Relaxed point defects in SrSn3Se4 (R-3m)

Each is one defect in a periodic cell, named by the atoms that it adds and removes. Nearby atoms may have rearranged, and its site needn't be the most stable one. Unless it was free, the lattice is the bulk crystal's, which may come from another functional.

Sr in place of one Se atom (Se27Sn21Sr8, charge -2), loosely relaxed in r2SCAN+rVV10:
56
Lattice="-10.7323 -3.7178 0 -8.5859 7.4356 0 -2.1465 -1.2393 -14.0388" pbc="T T T"
Sr -6.36 -1.157 -14.031
Sr -17.173 2.454 -13.986
Sr -10.593 -1.281 -13.886
Se -6.517 1.454 -12.48
Se -12.822 4.931 -12.405
Se -12.901 -2.409 -12.327
Se -8.369 -2.54 -12.193
Se -15.022 1.121 -12.222
Se -19.358 1.292 -12.193
Se -10.778 1.342 -12.14
Sn -17.263 0.103 -10.527
Sn -14.908 3.698 -10.479
Sr -2.664 -0.947 -10.441
Sn -12.894 -0.128 -10.446
Sn -8.293 0.106 -10.153
Sn -10.74 3.273 -10.225
Sn -10.341 -3.592 -10.044
Sn -5.405 0.573 -9.982
Se -14.96 -0.961 -8.694
Se -8.704 2.359 -8.698
Se -16.946 2.546 -8.746
Se -10.58 -1.238 -8.626
Se -12.778 2.361 -8.647
Se -6.3 -1.722 -8.434
Sn -9.547 5.682 -7.764
Sn -12.757 -2.622 -7.161
Sn -12.508 5 -6.953
Sn -8.429 -2.62 -6.858
Sn -14.934 1.225 -6.867
Sn -10.692 1.206 -6.878
Sn -6.382 1.203 -6.881
Se -19.488 3.35 -5.577
Se -8.488 0.024 -5.309
Se -4.32 0.037 -5.321
Se -6.356 3.682 -5.338
Se -12.904 0.09 -5.163
Se -10.729 3.526 -5.126
Se -14.992 3.645 -5.131
Sn -4.316 2.496 -3.657
Sn -17.063 2.42 -3.606
Sn -12.812 2.44 -3.597
Sn -8.475 2.446 -3.626
Sn -10.723 6.09 -3.617
Sn -10.706 -1.227 -3.541
Sn -6.338 -1.244 -3.51
Se -10.573 1.049 -1.854
Se -2.042 1.216 -1.943
Se -8.722 4.911 -1.891
Se -8.528 -2.43 -1.816
Se -15.195 1.245 -1.847
Se -6.449 1.24 -1.775
Se -12.922 5.005 -1.766
Sr -12.874 -0.013 -0.121
Sr -19.274 3.717 -0.131
Sr -10.784 3.671 -0.026
Sr -6.58 3.797 -0.031

Sr in place of one Se atom (Se27Sn21Sr8, charge -4), loosely relaxed in r2SCAN+rVV10:
56
Lattice="-10.7323 -3.7178 0 -8.5859 7.4356 0 -2.1465 -1.2393 -14.0388" pbc="T T T"
Sr -10.59 -1.313 -14.006
Sr -17.097 2.419 -14.003
Sr -12.846 2.462 -13.939
Se -6.487 1.435 -12.657
Se -12.827 -2.442 -12.351
Se -8.407 -2.529 -12.268
Se -12.875 5.007 -12.345
Se -14.978 1.12 -12.2
Se -10.603 1.148 -12.222
Se -19.303 1.233 -12.189
Sn -17.292 0.102 -10.506
Sn -14.997 3.711 -10.488
Sn -12.786 -0.066 -10.425
Sn -8.715 0.085 -10.354
Sr -3.091 -0.628 -10.304
Sn -10.517 -3.818 -10.069
Sn -5.774 0.833 -10.058
Sn -10.71 3.675 -9.993
Se -10.605 -1.27 -8.694
Se -17.016 2.435 -8.736
Se -12.846 2.385 -8.678
Se -8.76 2.378 -8.704
Se -14.646 -1.189 -8.578
Se -6.245 -1.603 -8.547
Sn -9.742 5.635 -7.796
Sn -12.715 -2.773 -7
Sn -12.582 4.991 -7.003
Sn -8.377 -2.604 -6.922
Sn -14.878 1.111 -6.904
Sn -10.737 1.193 -6.917
Sn -6.399 1.212 -6.876
Se -6.34 3.598 -5.354
Se -8.498 -0.037 -5.331
Se -4.322 0.046 -5.322
Se -12.891 0.042 -5.168
Se -10.686 3.481 -5.164
Se -15 3.672 -5.157
Se -10.567 -3.655 -5.117
Sn -10.649 -1.37 -3.591
Sn -6.295 -1.294 -3.564
Sn -12.74 2.407 -3.557
Sn -8.58 2.397 -3.582
Sn -17.045 2.473 -3.618
Sn -4.337 2.498 -3.632
Sn -10.631 6.129 -3.613
Se -2.033 1.141 -1.918
Se -8.716 4.938 -1.858
Se -8.497 -2.545 -1.828
Se -15.057 1.202 -1.814
Se -6.438 1.231 -1.846
Se -12.816 4.983 -1.807
Se -10.582 1.292 -1.738
Sr -12.778 -0.015 -0.143
Sr -4.236 0.049 -0.056
Sr -19.26 3.69 -0.072
Sr -6.546 3.776 -0.108

Sn in place of one Se atom (Se27Sn22Sr7, charge -2), relaxed in r2SCAN+rVV10:
56
Lattice="-10.7323 -3.7178 0 -8.5859 7.4356 0 -2.1465 -1.2393 -14.0388" pbc="T T T"
Sr -12.894 2.466 -14.02
Sr -10.717 6.186 -14.02
Se -8.461 -2.419 -12.261
Se -10.738 1.109 -12.27
Se -6.54 1.346 -12.265
Se -12.879 -2.463 -12.221
Se -15.031 1.238 -12.204
Se -19.288 1.254 -12.22
Se -12.867 4.963 -12.205
Sn -17.184 -0.036 -10.477
Sn -12.826 0.008 -10.468
Sn -8.574 0.007 -10.521
Sn -15.044 3.756 -10.465
Sn -10.772 -3.728 -10.402
Sn -4.226 -0.035 -10.402
Sn -10.728 3.778 -10.398
Se -6.439 -1.253 -8.739
Se -15.035 -1.229 -8.737
Se -10.731 -1.224 -8.741
Se -17.163 2.516 -8.728
Se -12.87 2.476 -8.732
Se -8.573 2.484 -8.734
Sn -10.724 6.198 -8.723
Sn -12.877 -2.544 -7.065
Sn -12.841 4.986 -7.07
Sn -8.636 4.972 -7.07
Sn -8.575 -2.509 -7.023
Sn -15.035 1.221 -7.024
Sn -10.751 1.231 -7.028
Sn -6.433 1.247 -7.024
Se -10.736 -3.705 -5.296
Se -8.577 0.014 -5.299
Se -4.322 -0.004 -5.286
Se -6.338 3.638 -5.25
Se -15.136 3.666 -5.254
Se -10.729 3.708 -5.281
Se -12.873 0.127 -5.245
Sn -10.762 -1.263 -3.61
Sn -6.424 -1.263 -3.618
Sn -17.168 2.466 -3.642
Sn -12.888 2.454 -3.629
Sn -8.592 2.458 -3.612
Sn -4.315 2.486 -3.631
Sn -10.743 6.169 -3.579
Se -6.443 1.239 -1.853
Se -8.6 -2.519 -1.846
Se -15.046 1.247 -1.821
Se -10.735 1.233 -1.833
Se -2.067 1.241 -1.815
Se -8.668 4.947 -1.815
Se -12.875 5.03 -1.8
Sr -8.564 -0.057 -0.032
Sr -12.889 0.008 -0.001
Sr -4.241 0.074 -0.014
Sr -15.008 3.739 -0.004
Sr -6.507 3.74 -0.029

Sn in place of one Se atom (Se27Sn22Sr7, charge -1, atomic moments summing to 0.6 μB), loosely relaxed in r2SCAN+rVV10:
56
Lattice="-10.7323 -3.7178 0 -8.5859 7.4356 0 -2.1465 -1.2393 -14.0388" pbc="T T T"
Sr -12.867 -4.948 -14.037
Sr -17.169 2.492 -14.036
Sr -12.891 2.46 -14.025
Se -6.502 1.323 -12.255
Se -12.883 -2.455 -12.234
Se -8.485 -2.43 -12.248
Se -15.034 1.243 -12.205
Se -10.728 1.184 -12.22
Se -19.325 1.253 -12.209
Se -12.848 4.961 -12.193
Sn -17.17 -0.051 -10.454
Sn -8.576 0.001 -10.485
Sn -10.751 -3.77 -10.412
Sn -4.247 -0.065 -10.409
Sn -12.852 -0.015 -10.442
Sn -15.035 3.721 -10.449
Sn -10.73 3.788 -10.429
Se -15.034 -1.222 -8.722
Se -10.72 -1.218 -8.724
Se -6.425 -1.242 -8.732
Se -17.183 2.508 -8.735
Se -12.875 2.473 -8.745
Se -8.57 2.47 -8.742
Sn -10.727 6.205 -8.712
Sn -12.859 5.032 -7.069
Sn -8.621 5.008 -7.068
Sn -12.87 -2.574 -7.01
Sn -8.593 -2.481 -7.026
Sn -15.024 1.236 -7.027
Sn -10.741 1.241 -7.044
Sn -6.432 1.262 -7.03
Se -10.747 -3.714 -5.319
Se -8.583 0.007 -5.304
Se -4.282 0.006 -5.303
Se -12.886 0.066 -5.293
Se -15.111 3.671 -5.259
Se -10.732 3.704 -5.27
Se -6.37 3.663 -5.269
Sn -12.886 2.466 -3.651
Sn -10.755 -1.238 -3.603
Sn -6.441 -1.241 -3.61
Sn -17.151 2.473 -3.642
Sn -8.602 2.475 -3.623
Sn -4.323 2.498 -3.627
Sn -10.737 6.151 -3.575
Se -8.585 -2.491 -1.857
Se -10.742 1.218 -1.852
Se -6.428 1.217 -1.851
Se -15.057 1.24 -1.84
Se -2.089 1.236 -1.834
Se -8.647 4.944 -1.81
Se -12.883 4.987 -1.814
Sr -12.889 0.003 -0.009
Sr -8.567 -0.025 -0.011
Sr -4.243 0.048 -0.013
Sr -6.488 3.726 -0.025
